Relaxed structures from a DFT study of the aqueous cleavage of the Si-H bond of SiHF2-H by HF; 3 further explicit waters

They can include metastable forms and fragments. Learned potentials proposed many of the starting structures.

The reactants' complex (3 F, 9 H, 3 O and 1 Si atoms, singlet), relaxed in B3LYP-D4 in a continuum of water:
16
pbc="F F F"
F 1.896 0.022 0.099
Si 2.096 -0.918 -1.198
F 3.712 -1.072 -1.278
H 1.595 -2.27 -0.947
F -0.504 -0.75 -1.127
O -1.133 1.526 -0.889
O -1.036 -1.241 1.574
O -1.356 1.486 1.745
H 1.718 -0.201 -2.417
H -0.779 0.281 -1.058
H -1.237 1.63 0.106
H -0.407 2.115 -1.152
H -0.808 -1.228 0.622
H -0.243 -1.58 2.016
H -1.272 0.503 1.818
H -2.24 1.696 2.085

The products' complex (3 F, 9 H, 3 O and 1 Si atoms, singlet), relaxed in B3LYP-D4 in a continuum of water:
16
pbc="F F F"
F 0.426 1.751 1.733
Si 0.18 0.149 1.995
F 1.411 -0.214 0.833
H -0.766 2.541 -1.558
F -1.055 0.505 3.122
O -0.944 -0.612 0.98
O 1.485 -0.25 -1.844
O -0.804 -1.186 -1.469
H 0.964 -0.548 3.028
H 1.469 0.629 -2.255
H -1.855 -0.602 1.313
H -0.799 -2.152 -1.593
H -0.6 1.883 -1.213
H 1.632 -0.093 -0.883
H -0.888 -0.989 -0.447
H 0.143 -0.812 -1.741

An intermediate (3 F, 9 H, 3 O and 1 Si atoms, singlet), relaxed in B3LYP-D4 in a continuum of water:
16
pbc="F F F"
F 0.311 1.363 -1.072
Si -0.575 2.285 0.196
F 0.524 1.712 1.304
H -1.746 1.418 -0.052
F -1.393 3.161 1.416
O -1.168 -2.574 -1.192
O 0.893 -1.096 -0.785
O 1.351 -0.93 1.723
H -0.203 3.519 -0.526
H 0.651 -0.134 -0.972
H -1.993 -2.114 -0.963
H -1.266 -2.813 -2.128
H 0.061 -1.673 -0.954
H 1.115 -1.124 0.22
H 2.284 -1.025 1.976
H 1.153 0.023 1.81

An intermediate (3 F, 9 H, 3 O and 1 Si atoms, singlet), relaxed in B3LYP-D4 in a continuum of water:
16
pbc="F F F"
F 2.566 -0.55 -1.889
Si 2.067 -0.12 -0.356
F 1.067 1.084 -0.859
H 1.394 -1.381 -0.023
F -1.026 -0.297 2.169
O -2.279 -0.948 0.247
O 1.459 0.36 1.573
O -1.603 0.694 -1.739
H 3.365 0.348 0.143
H -1.591 -0.575 1.329
H -3.233 -0.857 0.404
H -2.063 -0.345 -0.524
H 1.632 1.263 1.888
H 0.519 0.149 1.814
H -0.668 0.908 -1.566
H -1.605 0.267 -2.611
